Relaxed structures from a DFT study of the Rh adatom on Si-terminated MnP-type RhSi(001)

They can include metastable forms and reference structures, such as a clean host or a free molecule. Learned potentials proposed many of the starting structures, and made any amorphous part.

A slab (49 Rh and 48 Si atoms), relaxed in r2SCAN with the first 40 atoms held:
97
Lattice="12.3592 0 0 6.1796 11.0889 0 0 0 24" pbc="T T F"
Si 3.862 4.525 6.5
Si 6.952 4.525 6.5
Si 10.042 4.525 6.5
Si 13.132 4.525 6.5
Si 6.952 10.07 6.5
Si 10.042 10.07 6.5
Si 13.132 10.07 6.5
Si 16.221 10.07 6.5
Rh 2.317 2.784 7.429
Rh 5.407 2.784 7.429
Rh 8.497 2.784 7.429
Rh 11.587 2.784 7.429
Rh 5.407 8.328 7.429
Rh 8.497 8.328 7.429
Rh 11.587 8.328 7.429
Rh 14.677 8.328 7.429
Rh 2.317 0.011 8.035
Rh 5.407 0.011 8.035
Rh 8.497 0.011 8.035
Rh 11.587 0.011 8.035
Rh 5.407 5.556 8.035
Rh 8.497 5.556 8.035
Rh 11.587 5.556 8.035
Rh 14.677 5.556 8.035
Si 3.862 1.753 8.964
Si 6.952 1.753 8.964
Si 10.042 1.753 8.964
Si 13.132 1.753 8.964
Si 6.952 7.298 8.964
Si 10.042 7.298 8.964
Si 13.132 7.298 8.964
Si 16.221 7.298 8.964
Si 2.317 3.791 9.689
Si 5.407 3.791 9.689
Si 8.497 3.791 9.689
Si 11.587 3.791 9.689
Si 5.407 9.336 9.689
Si 8.497 9.336 9.689
Si 11.587 9.336 9.689
Si 14.677 9.336 9.689
Rh 10.06 0.008 10.644
Rh 3.864 5.517 10.594
Rh 6.939 5.494 10.607
Rh 13.151 5.549 10.628
Rh 10.027 11.037 10.621
Rh 6.941 11.065 10.614
Rh 10.025 5.519 10.683
Rh 13.135 11.054 10.678
Rh 3.86 2.719 11.165
Rh 6.926 2.703 11.169
Rh 13.161 2.765 11.174
Rh 6.957 8.272 11.17
Rh 9.994 8.258 11.172
Rh 16.266 8.321 11.163
Rh 10.041 2.778 11.252
Rh 13.13 8.311 11.269
Si 2.31 1.029 12.132
Si 5.395 6.587 12.115
Si 11.577 6.585 12.135
Si 14.731 6.657 12.103
Si 5.383 0.938 12.179
Si 8.488 1.02 12.177
Si 11.619 1.118 12.152
Si 8.454 6.528 12.172
Si 6.774 4.41 12.781
Si 3.852 4.466 12.803
Si 13.305 4.532 12.798
Si 6.96 10.021 12.828
Si 9.877 9.964 12.824
Si 16.389 10.107 12.821
Si 10.029 4.47 13.034
Si 13.126 9.948 13.117
Rh 2.395 2.796 13.745
Rh 5.5 8.358 13.72
Rh 5.271 2.711 13.787
Rh 8.226 2.782 13.796
Rh 11.893 2.888 13.787
Rh 8.348 8.242 13.831
Rh 11.222 8.27 13.826
Rh 15.045 8.411 13.772
Rh 2.248 0.006 14.32
Rh 11.689 0.124 14.34
Rh 8.12 5.487 14.336
Rh 5.312 5.558 14.277
Rh 11.874 5.597 14.298
Rh 14.808 5.685 14.276
Rh 8.717 0.04 14.35
Rh 11.327 11.01 14.354
Si 13.188 7.51 14.658
Si 6.863 1.339 14.928
Si 9.934 6.746 15.039
Si 10.112 1.801 15.058
Si 3.752 1.616 15.258
Si 13.245 1.684 15.261
Si 6.795 7.18 15.283
Si 16.376 7.248 15.288
Rh 10.039 4.042 15.437

A slab (72 Rh and 72 Si atoms), relaxed in r2SCAN with the first 60 atoms held:
144
Lattice="9.2694 -11.0889 0 9.2694 11.0889 0 0 0 24" pbc="T T F"
Si 6.952 -6.563 6.5
Si 10.042 -6.563 6.5
Si 3.862 -1.019 6.5
Si 6.952 -1.019 6.5
Si 10.042 -1.019 6.5
Si 13.132 -1.019 6.5
Si 16.221 -1.019 6.5
Si 3.862 4.526 6.5
Si 6.952 4.525 6.5
Si 10.042 4.525 6.5
Si 13.132 4.525 6.5
Si 10.042 10.07 6.5
Rh 8.497 -8.305 7.429
Rh 11.587 -8.305 7.429
Rh 2.317 -2.761 7.429
Rh 5.407 -2.761 7.429
Rh 8.497 -2.761 7.429
Rh 11.587 -2.761 7.429
Rh 14.677 -2.761 7.429
Rh 5.407 2.784 7.429
Rh 8.497 2.784 7.429
Rh 11.587 2.784 7.429
Rh 14.677 2.784 7.429
Rh 8.497 8.328 7.429
Rh 5.407 -5.533 8.035
Rh 8.497 -5.533 8.035
Rh 11.587 -5.533 8.035
Rh 2.317 0.011 8.035
Rh 5.407 0.011 8.035
Rh 8.497 0.011 8.035
Rh 11.587 0.012 8.035
Rh 14.677 0.011 8.035
Rh 17.766 0.011 8.035
Rh 5.407 5.556 8.035
Rh 8.497 5.556 8.035
Rh 11.587 5.556 8.035
Si 10.042 -9.336 8.964
Si 3.862 -3.791 8.964
Si 6.952 -3.791 8.964
Si 10.042 -3.791 8.964
Si 13.132 -3.791 8.964
Si 3.862 1.753 8.964
Si 6.952 1.753 8.964
Si 10.042 1.753 8.964
Si 13.132 1.753 8.964
Si 16.221 1.753 8.964
Si 6.952 7.298 8.964
Si 10.042 7.298 8.964
Si 8.497 -7.298 9.689
Si 11.587 -7.298 9.689
Si 2.317 -1.753 9.689
Si 5.407 -1.753 9.689
Si 8.497 -1.753 9.689
Si 11.587 -1.753 9.689
Si 14.677 -1.753 9.689
Si 5.407 3.791 9.689
Si 8.497 3.791 9.689
Si 11.587 3.791 9.689
Si 14.677 3.791 9.689
Si 8.497 9.336 9.689
Rh 6.952 -5.572 10.619
Rh 10.042 -5.572 10.619
Rh 13.132 -5.572 10.619
Rh 0.772 -0.028 10.619
Rh 3.862 -0.028 10.619
Rh 6.952 -0.028 10.619
Rh 10.042 -0.028 10.619
Rh 13.132 -0.028 10.619
Rh 16.221 -0.028 10.619
Rh 6.952 5.517 10.619
Rh 10.042 5.517 10.619
Rh 13.132 5.517 10.619
Rh 10.042 -8.35 11.195
Rh 3.862 -2.805 11.195
Rh 6.952 -2.805 11.195
Rh 10.042 -2.805 11.195
Rh 13.132 -2.805 11.195
Rh 3.862 2.739 11.195
Rh 6.952 2.739 11.195
Rh 10.042 2.739 11.195
Rh 13.132 2.739 11.195
Rh 16.221 2.739 11.195
Rh 6.952 8.284 11.195
Rh 10.042 8.284 11.195
Si 8.497 -10.063 12.145
Si 5.407 -4.518 12.145
Si 8.497 -4.518 12.145
Si 11.587 -4.518 12.145
Si 14.677 -4.518 12.145
Si 2.317 1.026 12.145
Si 5.407 1.026 12.145
Si 8.497 1.026 12.145
Si 11.587 1.026 12.145
Si 14.677 1.026 12.145
Si 8.497 6.57 12.145
Si 11.587 6.57 12.145
Si 6.952 -6.596 12.846
Si 10.042 -6.596 12.846
Si 3.862 -1.051 12.846
Si 6.952 -1.051 12.846
Si 10.042 -1.051 12.846
Si 13.132 -1.051 12.846
Si 16.221 -1.051 12.846
Si 3.862 4.493 12.846
Si 6.952 4.493 12.846
Si 10.042 4.493 12.846
Si 13.132 4.493 12.846
Si 10.042 10.037 12.846
Rh 8.497 -8.3 13.786
Rh 11.587 -8.3 13.786
Rh 2.317 -2.756 13.786
Rh 5.407 -2.756 13.786
Rh 8.497 -2.756 13.786
Rh 11.587 -2.756 13.786
Rh 14.677 -2.756 13.786
Rh 5.407 2.789 13.786
Rh 8.497 2.789 13.786
Rh 11.587 2.789 13.786
Rh 14.677 2.789 13.786
Rh 8.497 8.333 13.786
Rh 5.407 -5.545 14.322
Rh 8.497 -5.545 14.322
Rh 11.587 -5.545 14.322
Rh 2.317 0 14.322
Rh 5.407 -0.001 14.322
Rh 8.497 0 14.322
Rh 11.587 0 14.322
Rh 14.677 -0.001 14.322
Rh 17.766 -0.001 14.322
Rh 5.407 5.544 14.322
Rh 8.497 5.544 14.322
Rh 11.587 5.544 14.322
Si 10.042 -9.499 15.121
Si 3.862 -3.954 15.121
Si 6.952 -3.954 15.121
Si 10.042 -3.954 15.121
Si 13.132 -3.954 15.121
Si 3.862 1.59 15.121
Si 6.952 1.59 15.121
Si 10.042 1.59 15.121
Si 13.132 1.59 15.121
Si 16.221 1.59 15.121
Si 6.952 7.135 15.121
Si 10.042 7.135 15.121

A slab (73 Rh and 72 Si atoms), relaxed in r2SCAN with the first 60 atoms held:
145
Lattice="9.2694 -11.0889 0 9.2694 11.0889 0 0 0 24" pbc="T T F"
Si 6.952 -6.563 6.5
Si 10.042 -6.563 6.5
Si 3.862 -1.019 6.5
Si 6.952 -1.019 6.5
Si 10.042 -1.019 6.5
Si 13.132 -1.019 6.5
Si 16.221 -1.019 6.5
Si 3.862 4.526 6.5
Si 6.952 4.525 6.5
Si 10.042 4.525 6.5
Si 13.132 4.525 6.5
Si 10.042 10.07 6.5
Rh 8.497 -8.305 7.429
Rh 11.587 -8.305 7.429
Rh 2.317 -2.761 7.429
Rh 5.407 -2.761 7.429
Rh 8.497 -2.761 7.429
Rh 11.587 -2.761 7.429
Rh 14.677 -2.761 7.429
Rh 5.407 2.784 7.429
Rh 8.497 2.784 7.429
Rh 11.587 2.784 7.429
Rh 14.677 2.784 7.429
Rh 8.497 8.328 7.429
Rh 5.407 -5.533 8.035
Rh 8.497 -5.533 8.035
Rh 11.587 -5.533 8.035
Rh 2.317 0.011 8.035
Rh 5.407 0.011 8.035
Rh 8.497 0.011 8.035
Rh 11.587 0.012 8.035
Rh 14.677 0.011 8.035
Rh 17.766 0.011 8.035
Rh 5.407 5.556 8.035
Rh 8.497 5.556 8.035
Rh 11.587 5.556 8.035
Si 10.042 -9.336 8.964
Si 3.862 -3.791 8.964
Si 6.952 -3.791 8.964
Si 10.042 -3.791 8.964
Si 13.132 -3.791 8.964
Si 3.862 1.753 8.964
Si 6.952 1.753 8.964
Si 10.042 1.753 8.964
Si 13.132 1.753 8.964
Si 16.221 1.753 8.964
Si 6.952 7.298 8.964
Si 10.042 7.298 8.964
Si 8.497 -7.298 9.689
Si 11.587 -7.298 9.689
Si 2.317 -1.753 9.689
Si 5.407 -1.753 9.689
Si 8.497 -1.753 9.689
Si 11.587 -1.753 9.689
Si 14.677 -1.753 9.689
Si 5.407 3.791 9.689
Si 8.497 3.791 9.689
Si 11.587 3.791 9.689
Si 14.677 3.791 9.689
Si 8.497 9.336 9.689
Rh 6.93 -5.576 10.629
Rh 10.027 -5.59 10.624
Rh 13.119 -5.591 10.647
Rh 3.881 0.005 10.626
Rh 6.995 -0.028 10.623
Rh 10.059 -0.029 10.616
Rh 13.108 -0.037 10.61
Rh 16.19 -0.037 10.609
Rh 6.963 5.515 10.621
Rh 10.061 5.544 10.637
Rh 13.141 5.53 10.62
Rh 0.746 -0.025 10.691
Rh 9.989 -8.369 11.175
Rh 3.896 -2.77 11.19
Rh 6.961 -2.803 11.194
Rh 10.051 -2.824 11.175
Rh 13.111 -2.842 11.18
Rh 16.198 2.726 11.189
Rh 7.013 2.754 11.173
Rh 10.067 2.758 11.185
Rh 13.126 2.757 11.188
Rh 6.914 8.265 11.17
Rh 3.862 2.745 11.258
Rh 10.046 8.323 11.252
Si 8.48 -4.527 12.143
Si 2.287 1.035 12.146
Si 8.54 1.04 12.15
Si 11.59 1.046 12.148
Si 14.625 1.041 12.13
Si 5.494 1.088 12.112
Si 8.509 6.63 12.143
Si 11.621 6.64 12.136
Si 11.571 -4.595 12.18
Si 14.654 -4.586 12.17
Si 5.399 -4.473 12.165
Si 17.712 0.978 12.18
Si 9.905 -6.646 12.829
Si 10.069 -1.079 12.826
Si 13.052 -1.124 12.824
Si 16.014 -1.092 12.773
Si 4.027 -0.979 12.765
Si 7.095 4.543 12.824
Si 6.915 -6.626 12.86
Si 7.027 -1.051 12.867
Si 10.085 4.533 12.855
Si 13.128 4.544 12.865
Si 3.833 4.365 13.031
Si 10.068 9.981 13.08
Rh 8.278 -8.383 13.825
Rh 11.185 -8.361 13.825
Rh 8.572 -2.776 13.769
Rh 11.529 -2.813 13.795
Rh 14.538 -2.817 13.795
Rh 5.571 -2.678 13.84
Rh 2.595 -2.646 13.758
Rh 5.833 2.806 13.786
Rh 8.701 2.808 13.765
Rh 11.636 2.813 13.781
Rh 14.58 2.795 13.771
Rh 8.192 8.378 13.778
Rh 5.46 -5.501 14.243
Rh 11.546 5.637 14.237
Rh 8.458 -5.568 14.333
Rh 17.386 -0.054 14.343
Rh 8.585 0.003 14.326
Rh 11.586 0.005 14.316
Rh 14.512 -0.002 14.295
Rh 5.497 5.494 14.336
Rh 8.557 5.639 14.334
Rh 11.423 -5.614 14.352
Rh 2.647 0.094 14.383
Rh 5.549 0.087 14.359
Si 3.92 2.056 14.624
Si 9.913 -9.895 15.032
Si 13.071 -4.123 15.037
Si 10.07 7.351 15.007
Si 9.974 -3.968 15.23
Si 6.996 -3.936 15.162
Si 10.106 1.63 15.198
Si 13.091 1.63 15.225
Si 16.02 1.611 15.235
Si 7.188 1.653 15.247
Si 6.907 7.14 15.217
Si 4.048 -1.625 15.319
Rh 10.066 9.564 15.478

A slab (73 Rh and 72 Si atoms), relaxed in r2SCAN with the first 60 atoms held:
145
Lattice="9.2694 -11.0889 0 9.2694 11.0889 0 0 0 24" pbc="T T F"
Si 6.952 -6.563 6.5
Si 10.042 -6.563 6.5
Si 3.862 -1.019 6.5
Si 6.952 -1.019 6.5
Si 10.042 -1.019 6.5
Si 13.132 -1.019 6.5
Si 16.221 -1.019 6.5
Si 3.862 4.526 6.5
Si 6.952 4.525 6.5
Si 10.042 4.525 6.5
Si 13.132 4.525 6.5
Si 10.042 10.07 6.5
Rh 8.497 -8.305 7.429
Rh 11.587 -8.305 7.429
Rh 2.317 -2.761 7.429
Rh 5.407 -2.761 7.429
Rh 8.497 -2.761 7.429
Rh 11.587 -2.761 7.429
Rh 14.677 -2.761 7.429
Rh 5.407 2.784 7.429
Rh 8.497 2.784 7.429
Rh 11.587 2.784 7.429
Rh 14.677 2.784 7.429
Rh 8.497 8.328 7.429
Rh 5.407 -5.533 8.035
Rh 8.497 -5.533 8.035
Rh 11.587 -5.533 8.035
Rh 2.317 0.011 8.035
Rh 5.407 0.011 8.035
Rh 8.497 0.011 8.035
Rh 11.587 0.012 8.035
Rh 14.677 0.011 8.035
Rh 17.766 0.011 8.035
Rh 5.407 5.556 8.035
Rh 8.497 5.556 8.035
Rh 11.587 5.556 8.035
Si 10.042 -9.336 8.964
Si 3.862 -3.791 8.964
Si 6.952 -3.791 8.964
Si 10.042 -3.791 8.964
Si 13.132 -3.791 8.964
Si 3.862 1.753 8.964
Si 6.952 1.753 8.964
Si 10.042 1.753 8.964
Si 13.132 1.753 8.964
Si 16.221 1.753 8.964
Si 6.952 7.298 8.964
Si 10.042 7.298 8.964
Si 8.497 -7.298 9.689
Si 11.587 -7.298 9.689
Si 2.317 -1.753 9.689
Si 5.407 -1.753 9.689
Si 8.497 -1.753 9.689
Si 11.587 -1.753 9.689
Si 14.677 -1.753 9.689
Si 5.407 3.791 9.689
Si 8.497 3.791 9.689
Si 11.587 3.791 9.689
Si 14.677 3.791 9.689
Si 8.497 9.336 9.689
Rh 6.942 -5.57 10.642
Rh 13.151 -5.564 10.632
Rh 10.045 -5.53 10.63
Rh 0.757 -0.026 10.592
Rh 3.854 -0.031 10.608
Rh 6.913 -0.033 10.634
Rh 13.163 -0.031 10.62
Rh 16.254 -0.022 10.625
Rh 6.96 5.507 10.623
Rh 10.037 5.498 10.624
Rh 13.119 5.507 10.619
Rh 10.034 -0.027 10.672
Rh 6.965 -8.33 11.212
Rh 10.025 -8.31 11.184
Rh 3.833 -2.819 11.183
Rh 6.892 -2.803 11.174
Rh 13.191 -2.799 11.169
Rh 6.944 2.724 11.191
Rh 10.038 2.712 11.206
Rh 13.136 2.726 11.181
Rh 3.866 2.761 11.179
Rh 6.986 8.278 11.185
Rh 10.042 8.265 11.181
Rh 10.041 -2.775 11.261
Si 8.458 -4.474 12.131
Si 11.634 -4.461 12.127
Si 14.723 1.046 12.137
Si 2.294 1.055 12.088
Si 8.53 -10.013 12.155
Si 5.384 -4.545 12.163
Si 14.706 -4.526 12.161
Si 8.469 0.962 12.174
Si 11.603 0.966 12.168
Si 5.356 1.055 12.163
Si 8.502 6.537 12.161
Si 11.572 6.541 12.159
Si 10.07 -6.512 12.795
Si 3.781 -1.068 12.837
Si 6.75 -1.045 12.84
Si 13.307 -1.033 12.809
Si 6.935 4.447 12.846
Si 13.115 4.46 12.829
Si 10.027 10.014 12.801
Si 7.011 -6.573 12.927
Si 16.329 -1.053 12.859
Si 10.031 4.413 12.864
Si 3.834 4.531 12.88
Si 10.04 -1.141 13.079
Rh 11.604 -8.207 13.647
Rh 8.545 -8.214 13.83
Rh 5.209 -2.793 13.782
Rh 14.878 -2.773 13.784
Rh 8.118 -2.748 13.771
Rh 11.979 -2.725 13.769
Rh 8.397 2.728 13.811
Rh 11.67 2.735 13.804
Rh 5.339 2.783 13.83
Rh 14.7 2.788 13.78
Rh 8.562 8.302 13.781
Rh 11.524 8.307 13.784
Rh 2.244 0.039 14.183
Rh 5.333 -5.591 14.335
Rh 5.232 0.041 14.346
Rh 14.802 0.014 14.319
Rh 17.844 0.055 14.26
Rh 5.451 5.516 14.334
Rh 8.506 5.494 14.329
Rh 11.549 5.497 14.326
Rh 8.596 -5.456 14.407
Rh 11.556 -5.431 14.408
Rh 8.284 -0.033 14.351
Rh 11.786 -0.021 14.352
Si 10.055 -3.522 14.633
Si 10.035 1.411 14.841
Si 16.315 1.636 15.123
Si 3.783 -3.995 15.18
Si 6.803 -3.992 15.159
Si 13.303 -3.933 15.192
Si 6.811 1.596 15.187
Si 13.259 1.603 15.193
Si 7.015 7.101 15.182
Si 10.037 7.091 15.178
Si 10.126 -7.158 15.332
Si 3.661 1.692 15.252
Rh 10.757 -9.192 16.029

A slab (73 Rh and 72 Si atoms), relaxed in r2SCAN with the first 60 atoms held:
145
Lattice="9.2694 -11.0889 0 9.2694 11.0889 0 0 0 24" pbc="T T F"
Si 6.952 -6.563 6.5
Si 10.042 -6.563 6.5
Si 3.862 -1.019 6.5
Si 6.952 -1.019 6.5
Si 10.042 -1.019 6.5
Si 13.132 -1.019 6.5
Si 16.221 -1.019 6.5
Si 3.862 4.526 6.5
Si 6.952 4.525 6.5
Si 10.042 4.525 6.5
Si 13.132 4.525 6.5
Si 10.042 10.07 6.5
Rh 8.497 -8.305 7.429
Rh 11.587 -8.305 7.429
Rh 2.317 -2.761 7.429
Rh 5.407 -2.761 7.429
Rh 8.497 -2.761 7.429
Rh 11.587 -2.761 7.429
Rh 14.677 -2.761 7.429
Rh 5.407 2.784 7.429
Rh 8.497 2.784 7.429
Rh 11.587 2.784 7.429
Rh 14.677 2.784 7.429
Rh 8.497 8.328 7.429
Rh 5.407 -5.533 8.035
Rh 8.497 -5.533 8.035
Rh 11.587 -5.533 8.035
Rh 2.317 0.011 8.035
Rh 5.407 0.011 8.035
Rh 8.497 0.011 8.035
Rh 11.587 0.012 8.035
Rh 14.677 0.011 8.035
Rh 17.766 0.011 8.035
Rh 5.407 5.556 8.035
Rh 8.497 5.556 8.035
Rh 11.587 5.556 8.035
Si 10.042 -9.336 8.964
Si 3.862 -3.791 8.964
Si 6.952 -3.791 8.964
Si 10.042 -3.791 8.964
Si 13.132 -3.791 8.964
Si 3.862 1.753 8.964
Si 6.952 1.753 8.964
Si 10.042 1.753 8.964
Si 13.132 1.753 8.964
Si 16.221 1.753 8.964
Si 6.952 7.298 8.964
Si 10.042 7.298 8.964
Si 8.497 -7.298 9.689
Si 11.587 -7.298 9.689
Si 2.317 -1.753 9.689
Si 5.407 -1.753 9.689
Si 8.497 -1.753 9.689
Si 11.587 -1.753 9.689
Si 14.677 -1.753 9.689
Si 5.407 3.791 9.689
Si 8.497 3.791 9.689
Si 11.587 3.791 9.689
Si 14.677 3.791 9.689
Si 8.497 9.336 9.689
Rh 6.936 -5.572 10.62
Rh 13.148 -5.589 10.629
Rh 0.742 0 10.64
Rh 6.987 -0.039 10.601
Rh 10.07 -0.04 10.612
Rh 13.116 -0.03 10.613
Rh 16.182 -0.027 10.607
Rh 6.966 5.508 10.613
Rh 10.045 5.53 10.631
Rh 13.098 5.555 10.642
Rh 10.055 -5.59 10.659
Rh 3.888 -0.019 10.679
Rh 6.989 -2.824 11.165
Rh 10.068 -2.842 11.183
Rh 13.132 -2.825 11.183
Rh 3.916 2.721 11.175
Rh 6.978 2.723 11.183
Rh 10.048 2.751 11.189
Rh 13.105 2.763 11.184
Rh 16.16 2.757 11.175
Rh 6.932 8.283 11.185
Rh 10.007 8.309 11.19
Rh 10.038 -8.342 11.265
Rh 3.854 -2.752 11.255
Si 8.413 -10 12.111
Si 5.385 -4.459 12.139
Si 14.695 -4.529 12.144
Si 2.335 1.029 12.133
Si 8.551 1.039 12.126
Si 11.588 1.047 12.149
Si 14.635 1.049 12.139
Si 8.484 6.585 12.146
Si 8.513 -4.59 12.171
Si 11.607 -4.601 12.183
Si 5.465 0.988 12.168
Si 11.562 6.659 12.167
Si 6.781 -6.539 12.823
Si 7.165 -1.091 12.764
Si 10.127 -1.127 12.832
Si 13.11 -1.076 12.827
Si 16.136 -1.043 12.833
Si 4.024 4.433 12.837
Si 6.986 4.457 12.832
Si 9.848 10.069 12.821
Si 10.055 4.534 12.86
Si 13.06 4.545 12.859
Si 3.905 -1.061 13.043
Si 10.068 -6.727 13.064
Rh 5.693 -2.702 13.746
Rh 8.07 -8.261 13.787
Rh 8.619 -2.82 13.795
Rh 11.664 -2.819 13.8
Rh 14.652 -2.767 13.771
Rh 2.712 2.723 13.829
Rh 5.627 2.707 13.822
Rh 8.585 2.801 13.768
Rh 11.546 2.822 13.785
Rh 14.471 2.818 13.757
Rh 8.34 8.353 13.783
Rh 11.274 8.435 13.808
Rh 8.376 -5.593 14.343
Rh 5.304 -5.443 14.344
Rh 5.819 -0.031 14.338
Rh 8.666 0.002 14.29
Rh 11.593 0.012 14.318
Rh 14.593 0.011 14.308
Rh 2.044 0.054 14.294
Rh 17.591 0.112 14.286
Rh 5.486 5.526 14.336
Rh 8.469 5.563 14.318
Rh 11.554 5.667 14.345
Rh 11.783 -5.62 14.356
Si 9.978 -9.124 14.578
Si 10.1 -4.156 14.979
Si 3.995 1.196 15.04
Si 3.841 -3.739 15.067
Si 13.23 -3.966 15.211
Si 6.962 -3.947 15.203
Si 10.081 1.636 15.214
Si 13.086 1.636 15.204
Si 15.987 1.66 15.247
Si 6.915 7.166 15.22
Si 9.916 7.195 15.186
Si 7.168 1.629 15.25
Rh 3.891 -1.497 15.431

A slab (73 Rh and 72 Si atoms), relaxed in r2SCAN with the first 60 atoms held:
145
Lattice="9.2694 -11.0889 0 9.2694 11.0889 0 0 0 24" pbc="T T F"
Si 6.952 -6.563 6.5
Si 10.042 -6.563 6.5
Si 3.862 -1.019 6.5
Si 6.952 -1.019 6.5
Si 10.042 -1.019 6.5
Si 13.132 -1.019 6.5
Si 16.221 -1.019 6.5
Si 3.862 4.526 6.5
Si 6.952 4.525 6.5
Si 10.042 4.525 6.5
Si 13.132 4.525 6.5
Si 10.042 10.07 6.5
Rh 8.497 -8.305 7.429
Rh 11.587 -8.305 7.429
Rh 2.317 -2.761 7.429
Rh 5.407 -2.761 7.429
Rh 8.497 -2.761 7.429
Rh 11.587 -2.761 7.429
Rh 14.677 -2.761 7.429
Rh 5.407 2.784 7.429
Rh 8.497 2.784 7.429
Rh 11.587 2.784 7.429
Rh 14.677 2.784 7.429
Rh 8.497 8.328 7.429
Rh 5.407 -5.533 8.035
Rh 8.497 -5.533 8.035
Rh 11.587 -5.533 8.035
Rh 2.317 0.011 8.035
Rh 5.407 0.011 8.035
Rh 8.497 0.011 8.035
Rh 11.587 0.012 8.035
Rh 14.677 0.011 8.035
Rh 17.766 0.011 8.035
Rh 5.407 5.556 8.035
Rh 8.497 5.556 8.035
Rh 11.587 5.556 8.035
Si 10.042 -9.336 8.964
Si 3.862 -3.791 8.964
Si 6.952 -3.791 8.964
Si 10.042 -3.791 8.964
Si 13.132 -3.791 8.964
Si 3.862 1.753 8.964
Si 6.952 1.753 8.964
Si 10.042 1.753 8.964
Si 13.132 1.753 8.964
Si 16.221 1.753 8.964
Si 6.952 7.298 8.964
Si 10.042 7.298 8.964
Si 8.497 -7.298 9.689
Si 11.587 -7.298 9.689
Si 2.317 -1.753 9.689
Si 5.407 -1.753 9.689
Si 8.497 -1.753 9.689
Si 11.587 -1.753 9.689
Si 14.677 -1.753 9.689
Si 5.407 3.791 9.689
Si 8.497 3.791 9.689
Si 11.587 3.791 9.689
Si 14.677 3.791 9.689
Si 8.497 9.336 9.689
Rh 6.96 -5.589 10.648
Rh 10.05 -5.592 10.623
Rh 13.152 -5.576 10.627
Rh 3.884 -0.034 10.603
Rh 6.982 -0.034 10.622
Rh 10.03 -0.027 10.62
Rh 13.087 -0.023 10.624
Rh 16.206 0.003 10.631
Rh 6.936 5.53 10.617
Rh 10.014 5.536 10.634
Rh 13.14 5.52 10.615
Rh 0.795 -0.031 10.709
Rh 10.084 -8.37 11.178
Rh 3.908 -2.814 11.181
Rh 6.962 -2.832 11.183
Rh 10.037 -2.822 11.171
Rh 13.125 -2.802 11.194
Rh 16.184 -2.77 11.194
Rh 3.878 2.728 11.192
Rh 6.97 2.756 11.18
Rh 10.015 2.757 11.188
Rh 13.073 2.766 11.173
Rh 16.229 2.741 11.263
Rh 10.04 8.311 11.253
Si 11.599 -4.529 12.142
Si 5.462 1.045 12.118
Si 14.588 1.086 12.112
Si 8.456 6.643 12.126
Si 11.591 6.607 12.114
Si 8.529 -10.068 12.163
Si 5.427 -4.55 12.175
Si 8.504 -4.587 12.177
Si 14.68 -4.47 12.164
Si 2.358 0.987 12.179
Si 8.502 1.043 12.155
Si 11.549 1.048 12.152
Si 4.059 -1.052 12.745
Si 10.16 -6.642 12.829
Si 7.035 -1.108 12.844
Si 10.02 -1.084 12.826
Si 16.058 -0.982 12.771
Si 13.03 4.572 12.845
Si 13.057 -1.052 12.867
Si 3.899 4.466 12.858
Si 6.949 4.537 12.851
Si 9.962 4.523 12.855
Si 6.981 -6.749 13.041
Si 10.069 9.926 13.123
Rh 8.892 -8.369 13.835
Rh 5.615 -2.753 13.831
Rh 8.588 -2.811 13.79
Rh 11.521 -2.78 13.767
Rh 2.602 -2.721 13.756
Rh 14.504 -2.683 13.843
Rh 2.526 2.709 13.819
Rh 5.523 2.779 13.754
Rh 8.447 2.811 13.781
Rh 11.389 2.806 13.77
Rh 14.251 2.8 13.778
Rh 8.211 8.433 13.776
Rh 5.36 5.586 14.239
Rh 11.446 5.606 14.224
Rh 8.49 5.654 14.23
Rh 5.415 -5.571 14.252
Rh 8.637 -5.608 14.343
Rh 11.616 -5.571 14.329
Rh 8.505 0.008 14.331
Rh 11.499 0.003 14.325
Rh 2.742 -0.014 14.411
Rh 5.561 0.002 14.37
Rh 14.537 0.084 14.364
Rh 17.443 0.076 14.398
Si 16.157 2.033 14.628
Si 10.151 -9.914 15.045
Si 10.024 7.365 14.952
Si 7.032 -4.076 15.094
Si 10.102 -3.965 15.23
Si 13.083 -3.947 15.169
Si 9.986 1.634 15.204
Si 4.075 1.743 15.245
Si 12.899 1.652 15.248
Si 4.07 -1.809 15.327
Si 16.029 -1.633 15.323
Si 7.022 1.639 15.253
Rh 10.069 9.56 15.514
